Relaxed crystal structures

Gd2OsIr3 (R-3m), relaxed in r2SCAN:
{"group": "R-3m", "cell": {"a": 5.42, "c": 12.817}, "sites": [["Gd", "6c", 0, 0, 0.3736], ["Ir", "9d", 0.5, 0, 0.5], ["Os", "3a", 0, 0, 0]]}

Gd2GaAl3 (R-3m), relaxed in r2SCAN:
{"group": "R-3m", "cell": {"a": 5.545, "c": 13.637}, "sites": [["Gd", "6c", 0, 0, 0.3753], ["Al", "9d", 0.5, 0, 0.5], ["Ga", "3a", 0, 0, 0]]}

Gd2Ir3Pt (R-3m), relaxed in r2SCAN:
{"group": "R-3m", "cell": {"a": 5.372, "c": 13.116}, "sites": [["Gd", "6c", 0, 0, 0.3761], ["Ir", "9d", 0.5, 0, 0.5], ["Pt", "3a", 0, 0, 0]]}

Gd2IrPt3 (R-3m), relaxed in r2SCAN:
{"group": "R-3m", "cell": {"a": 5.388, "c": 13.331}, "sites": [["Gd", "6c", 0, 0, 0.3743], ["Pt", "9d", 0.5, 0, 0.5], ["Ir", "3a", 0, 0, 0]]}

Gd2Al3Si (R-3m), relaxed in r2SCAN:
{"group": "R-3m", "cell": {"a": 5.493, "c": 13.519}, "sites": [["Gd", "6c", 0, 0, 0.375], ["Al", "9d", 0.5, 0, 0.5], ["Si", "3a", 0, 0, 0]]}

Gd2Rh3Ir (R-3m), relaxed in r2SCAN:
{"group": "R-3m", "cell": {"a": 5.32, "c": 13.076}, "sites": [["Gd", "6c", 0, 0, 0.3746], ["Rh", "9d", 0.5, 0, 0.5], ["Ir", "3a", 0, 0, 0]]}
